Relaxed structures: Fm-3m AgBr(100) on C2/c V2Se9(110)

4 cells of AgBr(100) on 1 of V2Se9(110), with [01-1] along [001]; the film is strained by +4.1% and −2.8% in the plane and +0.0% along its normal. The learned potential PET-MAD placed the film on the substrate, for up to three pairs of terminations. DFT then relaxed up to 6 Å on each side of the interface, with the rest of the substrate held and the rest of the film rigid, and the same atoms of each slab alone.

The interface (32 Ag, 32 Br, 54 Se and 12 V atoms), relaxed in r2SCAN+rVV10:
130
Lattice="8.1498 0 0 -0.5548 8.178 0 0 0 60.48" pbc="T T F"
Se 5.01 5.797 7.179
Se 3.109 3.157 8.021
Se 7.029 5.812 8.285
V 5.429 4.095 8.842
Se 5.545 1.676 9.174
Se 1.713 4.207 9.595
Se 1.178 0.809 9.731
Se 2.638 7.87 9.759
Se 7.366 3.017 9.987
V 3.165 2.186 10.363
Se 4.413 4.621 10.798
Se 0.354 6.111 11.855
Se 6.149 7.09 11.865
V 2.14 0.204 11.974
Se 4.249 1.508 12.513
Se 2.251 2.63 12.667
Se 7.84 0.729 12.818
Se 2.791 6.322 12.824
Se 6.31 4.296 13.988
V 7.312 6.608 14.092
Se 1.61 7.539 14.457
Se 0.136 4.526 15.139
Se 5.24 7.455 15.236
Se 3.765 4.442 15.919
V 6.214 5.373 16.284
Se 7.215 7.684 16.387
Se 6.24 3.074 17.557
Se 2.585 5.659 17.551
Se 3.695 1.149 17.758
Se 1.72 2.322 17.778
V 3.792 3.599 18.409
Se 7.421 4.897 18.464
Se 5.003 5.891 18.519
Se 0.928 7.548 19.903
Se 7.214 0.364 19.959
V 2.694 1.662 20.014
Se 4.765 2.939 20.644
Se 2.79 4.113 20.664
Se 0.245 2.188 20.865
Se 3.346 7.78 20.871
Se 6.865 5.755 22.035
V -0.283 8.066 22.139
Se 2.72 0.819 22.504
Se 0.69 5.984 23.186
Se 6.35 0.736 23.283
Se 4.32 5.9 23.966
V 6.768 6.832 24.331
Se 0.175 0.965 24.434
Se 3.144 7.174 25.555
Se 6.801 4.539 25.655
Se 4.212 2.683 25.9
Se 2.223 3.849 25.929
V 4.352 5.138 26.435
Se -0.195 6.398 26.52
Se 5.578 7.394 26.549
Se 1.824 0.914 27.536
V 3.214 3.115 28.179
Se 3.24 5.675 28.566
Se 5.234 4.527 28.756
Se 4.753 1.061 29.032
Se 6.992 2.305 29.154
Se 0.973 3.754 29.451
V 1.016 1.271 29.607
Se 7.233 7.437 30.037
Se 3.228 2.25 30.472
Se 1.291 7.414 30.749
Ag 1.507 3.945 32.101
Ag 5.953 7.476 32.418
Br 3.776 5.169 32.793
Br 0.062 1.728 32.961
Br 4.479 0.833 33.189
Ag 5.723 3.273 33.154
Br 7.587 5.388 33.18
Ag 1.333 7.742 33.331
Ag 4.014 5.206 35.637
Ag 0.151 1.143 35.774
Ag 4.291 1.054 35.949
Br 2.13 3.145 35.92
Ag -0.024 5.075 35.909
Br 1.769 7.214 35.909
Br 6.124 3.158 35.992
Br 5.897 7.234 35.956
Br 0.157 1.122 38.756
Br 4.231 1.122 38.756
Ag 2.055 3.166 38.756
Ag 6.13 3.166 38.756
Br -0.121 5.211 38.756
Br 3.954 5.211 38.756
Ag 1.778 7.255 38.756
Ag 5.853 7.255 38.756
Ag 0.157 1.122 41.627
Ag 4.231 1.122 41.627
Br 2.055 3.166 41.627
Br 6.13 3.166 41.627
Ag -0.121 5.211 41.627
Ag 3.954 5.211 41.627
Br 1.778 7.255 41.627
Br 5.853 7.255 41.627
Br 0.157 1.122 44.498
Br 4.231 1.122 44.498
Ag 2.055 3.166 44.498
Ag 6.13 3.166 44.498
Br -0.121 5.211 44.498
Br 3.954 5.211 44.498
Ag 1.778 7.255 44.498
Ag 5.853 7.255 44.498
Ag 0.157 1.122 47.369
Ag 4.231 1.122 47.369
Br 2.055 3.166 47.369
Br 6.13 3.166 47.369
Ag -0.121 5.211 47.369
Ag 3.954 5.211 47.369
Br 1.778 7.255 47.369
Br 5.853 7.255 47.369
Br 0.164 1.131 50.183
Br 4.239 1.131 50.183
Br -0.114 5.22 50.183
Br 3.961 5.22 50.183
Ag 2.064 3.171 50.392
Ag 6.139 3.171 50.392
Ag 1.787 7.26 50.392
Ag 5.862 7.26 50.392
Ag 0.161 1.133 52.958
Ag 4.236 1.133 52.958
Ag -0.117 5.222 52.958
Ag 3.958 5.222 52.958
Br 2.058 3.182 53.249
Br 6.133 3.182 53.249
Br 1.78 7.271 53.249
Br 5.855 7.271 53.249

The strained slab of Fm-3m AgBr(100) alone (32 Ag and 32 Br atoms), relaxed in r2SCAN+rVV10:
64
Lattice="8.1498 0 0 -0.5548 8.178 0 0 0 33.6" pbc="T T F"
Br 3.853 0.606 6.585
Br 7.793 1.649 6.642
Br 3.571 4.673 6.569
Br 7.489 5.736 6.65
Ag 5.393 2.816 7.101
Ag 5.061 6.873 7.148
Ag 0.857 7.869 7.248
Ag 1.12 3.811 7.276
Ag 4.242 1.134 9.444
Ag 0.129 1.157 9.546
Ag 3.961 5.212 9.473
Ag -0.157 5.256 9.579
Br 2.122 2.989 9.743
Br 1.854 7.077 9.737
Br 6.101 3.319 9.757
Br 5.831 7.41 9.763
Br 0.143 1.122 12.568
Br 4.218 1.122 12.568
Ag 2.042 3.166 12.568
Ag 6.117 3.166 12.568
Br -0.135 5.211 12.568
Br 3.94 5.211 12.568
Ag 1.764 7.255 12.568
Ag 5.839 7.255 12.568
Ag 0.143 1.122 15.439
Ag 4.218 1.122 15.439
Br 2.042 3.166 15.439
Br 6.117 3.166 15.439
Ag -0.135 5.211 15.439
Ag 3.94 5.211 15.439
Br 1.764 7.255 15.439
Br 5.839 7.255 15.439
Br 0.143 1.122 18.31
Br 4.218 1.122 18.31
Ag 2.042 3.166 18.31
Ag 6.117 3.166 18.31
Br -0.135 5.211 18.31
Br 3.94 5.211 18.31
Ag 1.764 7.255 18.31
Ag 5.839 7.255 18.31
Ag 0.143 1.122 21.181
Ag 4.218 1.122 21.181
Br 2.042 3.166 21.181
Br 6.117 3.166 21.181
Ag -0.135 5.211 21.181
Ag 3.94 5.211 21.181
Br 1.764 7.255 21.181
Br 5.839 7.255 21.181
Br 0.15 1.131 23.995
Br 4.225 1.131 23.995
Br -0.127 5.22 23.995
Br 3.948 5.22 23.995
Ag 2.051 3.17 24.205
Ag 6.126 3.17 24.205
Ag 1.773 7.259 24.205
Ag 5.848 7.259 24.205
Ag 0.147 1.133 26.771
Ag 4.222 1.133 26.771
Ag -0.13 5.222 26.771
Ag 3.945 5.222 26.771
Br 2.044 3.181 27.061
Br 6.119 3.181 27.061
Br 1.767 7.27 27.061
Br 5.842 7.27 27.061
